Relaxed surfaces of TiCr3Te8 (P-3m1)

Miller indices refer to the conventional cell with roughly a = 7.8 Å, c = 6.1 Å. A slab's termination, or an adsorbate's site, needn't be the most stable one. Unless it was free, the lattice is the bulk crystal's, which may come from another functional.

A (0001) slab (6 Cr, 16 Te and 2 Ti atoms, net moment 15.5 μB), relaxed in r2SCAN+rVV10:
24
Lattice="7.6085 0 0 -3.8043 6.5892 0 0 0 24.2529" pbc="T T F"
Te 0 2.245 7.373
Te 3.804 2.196 7.41
Te -1.86 5.467 7.373
Te 1.86 5.467 7.373
Ti 0 0 8.954
Cr 3.804 0.019 9.015
Cr 1.918 3.285 9.015
Cr 5.69 3.285 9.015
Te 1.921 1.109 10.625
Te 5.687 1.109 10.625
Te 0 4.393 10.557
Te 3.804 4.371 10.625
Te 0 2.218 13.628
Te -1.883 5.48 13.628
Te 1.883 5.48 13.628
Te 3.804 2.196 13.696
Cr -1.886 3.304 15.238
Cr 1.886 3.304 15.238
Cr 0 6.571 15.238
Ti 0 0 15.299
Te 0 4.393 16.843
Te 1.944 1.122 16.88
Te 5.664 1.122 16.88
Te 3.804 4.344 16.88

A (11-22) slab (15 Cr, 40 Te and 5 Ti atoms, net moment 39 μB), relaxed in r2SCAN+rVV10 with the first 30 atoms held:
60
Lattice="9.8917 0 0 0 13.1784 0 0 0 29.341" pbc="T T F"
Te 4.491 1.114 12.212
Te 4.448 7.704 12.248
Cr 6.966 0 12.257
Te 9.483 5.475 12.267
Ti 6.966 6.589 12.257
Te 9.44 12.064 12.303
Te 3.007 10.95 13.445
Te 7.96 2.196 13.454
Cr 5.502 3.295 13.473
Te 3.045 4.393 13.491
Te 7.998 8.818 13.5
Cr 5.502 9.884 13.473
Te 1.565 7.704 14.643
Ti 4.039 0 14.688
Te 1.522 1.114 14.679
Te 6.514 5.475 14.734
Cr 4.039 6.589 14.688
Te 6.557 12.064 14.698
Te 5.072 2.229 15.931
Cr 2.576 3.295 15.904
Te 0.081 4.361 15.876
Te 5.034 8.786 15.885
Cr 2.576 9.884 15.904
Te 0.119 10.982 15.922
Cr 1.113 0 17.119
Te 8.531 1.114 17.074
Te 3.63 5.475 17.129
Ti 1.113 6.589 17.119
Te 8.488 7.704 17.11
Te 3.587 12.064 17.165
Te 1.281 1.069 7.837
Te 8.672 4.422 8.531
Te 9.622 10.706 8.763
Cr 1.091 3.393 8.925
Te 2.422 5.557 9.366
Te 7.43 7.65 9.744
Te 7.249 1.111 9.754
Cr 9.878 6.446 9.839
Ti 9.68 0.127 9.904
Te 1.025 8.934 10.514
Te 5.841 4.38 11.024
Te 5.954 10.959 11.018
Cr 8.344 3.327 11.052
Cr 8.392 9.847 11.068
Te 0.943 2.22 11.241
Te 7.113 4.384 18.21
Te 2.212 2.185 18.324
Cr 9.641 3.318 18.346
Cr 9.633 9.867 18.312
Te 2.217 8.81 18.382
Te 7.13 10.745 19.062
Ti 8.3 0.149 19.49
Cr 8.134 6.502 19.511
Te 0.712 5.531 19.644
Te 0.821 12.054 19.619
Te 5.847 1.043 20.2
Cr 7.072 3.298 20.54
Te 8.584 8.974 20.667
Te 9.429 2.217 20.869
Te 6.798 5.639 21.605

A (21-32) slab (18 Cr, 48 Te and 6 Ti atoms, net moment 47.8 μB), relaxed in r2SCAN+rVV10 with the first 30 atoms held:
72
Lattice="9.8917 0 0 -1.813 16.3777 0 0 0 29.07" pbc="T T F"
Te 3.007 3.942 12.226
Te 7.084 12.132 12.282
Cr 6.966 1.443 12.593
Ti 1.113 9.632 12.593
Te 5.034 7.132 12.904
Te -0.78 15.322 12.96
Te 4.491 0.52 13.218
Te 8.488 8.73 13.247
Cr 2.576 6.26 13.571
Cr 6.616 14.448 13.571
Te 6.557 3.789 13.895
Te 0.661 11.999 13.924
Te 0.119 5.387 14.238
Te 4.12 13.574 14.182
Ti 4.039 2.887 14.549
Cr 8.079 11.076 14.549
Te 7.96 0.387 14.861
Te 2.146 8.577 14.917
Te 1.522 1.984 15.203
Te 5.604 10.152 15.175
Cr -0.35 7.703 15.527
Cr 3.689 15.892 15.527
Te 3.587 5.254 15.88
Te 7.67 13.421 15.852
Te 7.046 6.829 16.138
Te 1.232 15.019 16.194
Cr 1.113 4.33 16.506
Ti 5.152 12.519 16.506
Te -0.819 10.019 16.817
Te 5.072 1.832 16.873
Te 7.752 4.7 7.342
Te 3.759 9.481 8.247
Te 9.341 1.22 8.365
Ti 6.725 6.38 8.978
Te -0.521 14.431 9.291
Te 4.246 5.688 9.351
Te 6.302 9.14 9.366
Cr 8.352 3.353 9.642
Cr 2.602 11.471 9.734
Te 0.14 10.658 10.182
Te 5.968 2.445 10.282
Te 1.951 13.988 10.525
Ti 9.712 0.047 10.692
Cr 4.048 8.149 10.658
Te 8.029 5.681 11.099
Te 1.583 7.263 11.243
Te 5.514 15.429 11.247
Cr 5.494 4.763 11.636
Cr -0.348 12.96 11.639
Te 3.671 10.551 11.938
Te 9.466 2.397 11.957
Te 8.502 3.445 17.1
Te 2.656 11.573 17.173
Cr 2.602 1.033 17.424
Cr 6.615 9.186 17.507
Te 0.777 6.711 17.84
Te 4.711 14.935 17.876
Te 4.129 8.21 18.073
Ti 8.18 5.958 18.363
Cr 2.312 13.954 18.399
Te -1.437 16.332 18.644
Te 2.145 3.333 18.852
Te 6.272 11.544 18.863
Cr 9.603 2.513 19.278
Cr 3.893 10.574 19.389
Te 5.866 4.871 19.641
Te 7.855 8.29 19.82
Te 1.115 16.018 19.761
Cr 5.417 7.471 20.194
Te 2.643 12.532 20.578
Te 8.405 4.435 20.765
Te 4.121 9.145 21.612

A (10-12) slab (12 Cr, 32 Te and 4 Ti atoms, net moment 30 μB), relaxed in r2SCAN+rVV10 with the first 24 atoms held:
48
Lattice="7.6085 0 0 0 14.6159 0 0 0 28.5308" pbc="T T F"
Te 3.804 5.967 11.645
Te 0 6.021 11.685
Cr 0 8.675 12.139
Ti 3.804 8.675 12.139
Te 0 11.328 12.592
Te 3.804 11.383 12.632
Te 1.93 3.04 13.049
Te 5.678 3.04 13.049
Cr 1.902 5.704 13.563
Cr 5.706 5.704 13.563
Te 1.874 8.369 14.078
Te 5.734 8.369 14.078
Te 0 0.025 14.495
Te 3.804 0.08 14.535
Ti 0 2.734 14.988
Cr 3.804 2.734 14.988
Te 3.804 5.387 15.442
Te 0 5.442 15.481
Te 1.874 11.714 15.899
Te 5.734 11.714 15.899
Cr 1.902 14.379 16.413
Cr 5.706 14.379 16.413
Te 1.93 2.428 16.927
Te 5.678 2.428 16.927
Te 1.914 0.855 7.936
Te 5.695 0.855 7.936
Te 0 11.669 8.705
Te 3.804 11.792 8.724
Ti 0 14.222 9.312
Cr 3.804 14.293 9.337
Te 1.878 8.899 10.184
Te 5.731 8.899 10.184
Cr 1.928 11.591 10.694
Cr 5.68 11.591 10.694
Te 1.917 14.261 11.273
Te 5.692 14.261 11.273
Te 3.804 8.843 17.202
Te 0 8.685 17.408
Cr 0 11.462 17.893
Ti 3.804 11.574 17.853
Te 0 14.118 18.315
Te 3.804 14.233 18.374
Cr 2.137 8.745 19.222
Cr 5.471 8.745 19.222
Te 0 7.298 19.873
Te 1.868 11.259 19.854
Te 5.741 11.259 19.854
Te 3.804 7.931 21.006
